Relaxed structures from a DFT study of the reaction Mg(C5H5)2(g) → MgC5H5* + C5H5* (dissociative adsorption; MgC5H5 goes to the N atom and C5H5 to the Al atom) at two bonded surface atoms (bare Al and bare N) on clean AlN(10-10)

They can include metastable forms and reference structures, such as a clean host or a free molecule. Learned potentials proposed many of the starting structures, and made any amorphous part.

A slab (Al48C10H26MgN48), relaxed in r2SCAN+rVV10 with the first 48 atoms held:
133
Lattice="12.4152 0 0 0 9.9456 0 0 0 25" pbc="T T F"
H 0 4.48 6
H 3.104 4.48 6
H 6.208 4.48 6
H 9.311 4.48 6
H 0 9.453 6
H 3.104 9.453 6
H 6.208 9.453 6
H 9.311 9.453 6
H 0 2.213 6.542
H 3.104 2.213 6.542
H 6.208 2.213 6.542
H 9.311 2.213 6.542
H 0 7.186 6.542
H 3.104 7.186 6.542
H 6.208 7.186 6.542
H 9.311 7.186 6.542
Al 0 0 7.501
Al 3.104 0 7.501
Al 6.208 0 7.501
Al 9.311 0 7.501
N 0 1.898 7.501
N 3.104 1.898 7.501
N 6.208 1.898 7.501
N 9.311 1.898 7.501
Al 0 4.973 7.501
Al 3.104 4.973 7.501
Al 6.208 4.973 7.501
Al 9.311 4.973 7.501
N 0 6.871 7.501
N 3.104 6.871 7.501
N 6.208 6.871 7.501
N 9.311 6.871 7.501
Al 1.552 2.486 8.397
Al 4.656 2.486 8.397
Al 7.76 2.486 8.397
Al 10.863 2.486 8.397
N 1.552 4.385 8.397
N 4.656 4.385 8.397
N 7.76 4.385 8.397
N 10.863 4.385 8.397
Al 1.552 7.459 8.397
Al 4.656 7.459 8.397
Al 7.76 7.459 8.397
Al 10.863 7.459 8.397
N 1.552 9.357 8.397
N 4.656 9.357 8.397
N 7.76 9.357 8.397
N 10.863 9.357 8.397
N 1.556 1.882 10.186
N 4.644 1.874 10.16
N 7.771 1.874 10.16
N 10.859 1.882 10.186
Al 1.559 4.938 10.215
Al 10.856 4.938 10.215
Al 4.644 4.95 10.179
Al 7.771 4.95 10.178
N 1.563 6.848 10.196
N 4.657 6.848 10.18
N 7.758 6.848 10.18
N 10.852 6.848 10.196
Al 1.55 9.91 10.194
Al 4.646 9.909 10.181
Al 7.769 9.909 10.181
Al 10.865 9.91 10.194
Al 0 2.481 11.049
Al 6.208 2.472 11.005
N 6.208 4.363 11.03
N 6.207 9.329 11.023
Al 3.117 2.484 11.059
Al 9.298 2.484 11.06
N 0 4.366 11.112
N 3.124 4.373 11.128
N 9.291 4.373 11.128
Al 3.128 7.448 11.087
Al 9.287 7.448 11.088
Al 0 7.451 11.055
Al 6.208 7.458 11.066
N 0 9.34 11.093
N 3.097 9.336 11.075
N 9.319 9.335 11.075
N 6.208 1.85 12.756
Al 6.208 4.953 12.797
Al 6.208 9.9 12.831
N 0 1.857 12.889
N 3.115 1.868 12.893
N 9.3 1.868 12.893
N 0 6.825 12.901
N 6.208 6.835 12.88
Al 3.105 9.901 12.923
Al 9.31 9.9 12.922
Al 0 4.925 12.99
Al 3.148 4.922 13.013
Al 9.267 4.921 13.013
N 3.151 6.824 12.951
N 9.264 6.824 12.951
Al 0 9.895 12.964
Al 1.558 2.593 13.523
Al 10.856 2.593 13.523
Al 1.569 7.561 13.53
Al 10.847 7.561 13.53
Al 4.706 2.487 13.601
Al 7.709 2.485 13.606
N 7.748 9.363 13.65
Al 4.704 7.578 13.714
Al 7.711 7.577 13.716
N 1.561 9.315 13.726
N 10.854 9.315 13.726
N 4.668 9.364 13.651
N 1.571 4.343 13.762
N 4.753 4.306 13.789
N 7.662 4.306 13.789
N 10.844 4.343 13.762
H 4.907 0.947 15.188
H 7.518 0.935 15.178
Mg 6.209 4.278 15.326
H 6.204 9.15 15.54
C 5.493 1.742 15.689
C 6.943 1.738 15.682
C 6.208 8.133 15.872
C 5.062 7.348 16.103
C 7.359 7.352 16.094
H 4.053 7.739 16.188
H 8.366 7.751 16.178
C 5.517 6.113 16.667
C 6.914 6.116 16.661
C 5.082 2.508 16.799
C 7.369 2.501 16.789
H 4.057 2.702 17.085
H 8.398 2.691 17.064
H 4.867 5.352 17.082
H 7.57 5.357 17.07
C 6.231 2.997 17.456
H 6.236 3.63 18.332

A slab (Al48C10H26MgN48), relaxed in r2SCAN+rVV10 with the first 48 atoms held:
133
Lattice="12.4152 0 0 0 9.9456 0 0 0 25" pbc="T T F"
H 0 4.48 6
H 3.104 4.48 6
H 6.208 4.48 6
H 9.311 4.48 6
H 0 9.453 6
H 3.104 9.453 6
H 6.208 9.453 6
H 9.311 9.453 6
H 0 2.213 6.542
H 3.104 2.213 6.542
H 6.208 2.213 6.542
H 9.311 2.213 6.542
H 0 7.186 6.542
H 3.104 7.186 6.542
H 6.208 7.186 6.542
H 9.311 7.186 6.542
Al 0 0 7.501
Al 3.104 0 7.501
Al 6.208 0 7.501
Al 9.311 0 7.501
N 0 1.898 7.501
N 3.104 1.898 7.501
N 6.208 1.898 7.501
N 9.311 1.898 7.501
Al 0 4.973 7.501
Al 3.104 4.973 7.501
Al 6.208 4.973 7.501
Al 9.311 4.973 7.501
N 0 6.871 7.501
N 3.104 6.871 7.501
N 6.208 6.871 7.501
N 9.311 6.871 7.501
Al 1.552 2.486 8.397
Al 4.656 2.486 8.397
Al 7.76 2.486 8.397
Al 10.863 2.486 8.397
N 1.552 4.385 8.397
N 4.656 4.385 8.397
N 7.76 4.385 8.397
N 10.863 4.385 8.397
Al 1.552 7.459 8.397
Al 4.656 7.459 8.397
Al 7.76 7.459 8.397
Al 10.863 7.459 8.397
N 1.552 9.357 8.397
N 4.656 9.357 8.397
N 7.76 9.357 8.397
N 10.863 9.357 8.397
N 1.54 1.873 10.163
N 4.668 1.873 10.162
N 7.754 1.882 10.188
N 10.869 1.882 10.188
Al 1.541 4.95 10.174
Al 4.667 4.95 10.175
Al 7.753 4.938 10.214
Al 10.87 4.939 10.214
N 1.548 6.847 10.169
N 4.659 6.847 10.169
N 7.748 6.849 10.198
N 10.875 6.849 10.198
Al 1.543 9.911 10.184
Al 4.664 9.91 10.184
Al 7.759 9.908 10.198
Al 10.864 9.908 10.198
Al 3.105 2.462 11.011
N 3.104 4.35 11.019
Al 3.104 7.468 11.037
N 3.104 9.342 11.034
Al 0.014 2.481 11.062
Al 6.193 2.481 11.064
Al 9.311 2.481 11.05
N 0.022 4.372 11.127
N 6.186 4.372 11.127
N 9.311 4.367 11.113
Al 0.027 7.449 11.089
Al 6.181 7.449 11.089
Al 9.311 7.452 11.058
N 6.211 9.337 11.084
N 9.311 9.34 11.094
N 12.412 9.337 11.085
N 3.105 1.854 12.778
Al 3.104 4.957 12.769
N 3.103 6.836 12.803
N 0.016 1.868 12.901
N 6.192 1.867 12.902
N 9.311 1.857 12.891
N 9.312 6.826 12.906
Al 0.012 9.895 12.942
Al 3.104 9.901 12.867
Al 6.196 9.894 12.941
Al 0.041 4.925 13.002
Al 6.166 4.924 13.001
Al 9.311 4.926 12.99
N 0.055 6.827 12.955
N 6.153 6.826 12.954
Al 9.311 9.894 12.965
Al 7.752 2.591 13.525
Al 10.87 2.592 13.525
Al 7.738 7.562 13.533
Al 10.884 7.563 13.534
Al 1.602 2.491 13.609
Al 4.607 2.488 13.62
Al 1.631 7.581 13.695
Al 4.576 7.578 13.701
N 7.751 9.317 13.729
N 10.872 9.317 13.729
N 1.571 9.363 13.686
N 4.637 9.36 13.684
N 1.653 4.312 13.788
N 4.554 4.312 13.785
N 7.738 4.342 13.76
N 10.885 4.343 13.76
H 4.42 0.96 15.336
Mg 3.109 4.341 15.321
H 1.82 0.991 15.368
H 1.702 6.004 15.388
H 4.533 6 15.402
C 2.377 6.797 15.727
C 3.858 6.802 15.723
C 2.414 1.805 15.814
C 3.857 1.792 15.792
C 1.984 7.768 16.67
C 4.247 7.774 16.669
C 2.011 2.716 16.811
C 4.304 2.697 16.777
H 0.957 8.033 16.881
H 5.274 8.041 16.882
H 5.336 2.92 17.012
H 0.991 2.952 17.08
C 3.115 8.391 17.201
C 3.173 3.294 17.386
H 3.113 9.232 17.878
H 3.19 4.028 18.181
